Relaxed surfaces of Ru2TiSi (Fm-3m)

Miller indices refer to the conventional cell with roughly a = 6.0 Å. A slab's termination, or an adsorbate's site, needn't be the most stable one. Unless it was free, the lattice is the bulk crystal's, which may come from another functional.

A (110) slab (8 Ru, 4 Si and 4 Ti atoms), relaxed in RPBE:
16
Lattice="4.263 0 0 0 6.0288 0 0 0 21.0945" pbc="T T F"
Ti 0 0 7.298
Ru 2.132 1.569 7.446
Si 0 3.014 7.369
Ru 2.132 4.459 7.446
Si 2.132 0 9.429
Ru 0 1.486 9.469
Ti 2.132 3.014 9.493
Ru 0 4.543 9.469
Ti 0 0 11.601
Ru 2.132 1.528 11.625
Ru 2.132 4.5 11.625
Si 0 3.014 11.665
Ru 0 1.445 13.649
Ru 0 4.584 13.649
Si 2.132 0 13.725
Ti 2.132 3.014 13.796

A (110) slab with H added as an adsorbate (1 H, 16 Ru, 8 Si and 8 Ti atoms), relaxed in RPBE with the first 16 atoms held:
33
Lattice="4.263 6.0288 0 -4.263 6.0288 0 0 0 21.0945" pbc="T T F"
Ti 0 0 6.048
Ti 0 6.029 6.048
Si 0 3.014 6.119
Si 0 9.043 6.119
Ru -2.132 4.459 6.196
Ru 2.132 4.459 6.196
Ru -2.132 7.598 6.196
Ru 2.132 7.598 6.196
Ru 0 1.486 8.219
Ti -2.132 3.014 8.243
Ti 2.132 3.014 8.243
Ru 0 4.543 8.219
Si -2.132 6.029 8.179
Si 2.132 6.029 8.179
Ru 0 7.515 8.219
Ru 0 10.572 8.219
Ti 0 0.001 10.339
Ti 0.001 6.028 10.338
Si 0.003 3.014 10.42
Ru -2.139 4.499 10.377
Ru 2.139 4.502 10.375
Ru -2.124 7.555 10.375
Ru 2.124 7.558 10.377
Si -0.005 9.043 10.432
Ru 0 1.428 12.388
Ru 0 4.6 12.387
Ru -0.008 10.624 12.45
Ti -2.087 3.015 12.537
Ti 2.092 3.014 12.547
Si -2.132 6.022 12.482
Si 2.131 6.035 12.481
Ru -0.008 7.461 12.45
H 0.228 9.043 13.428
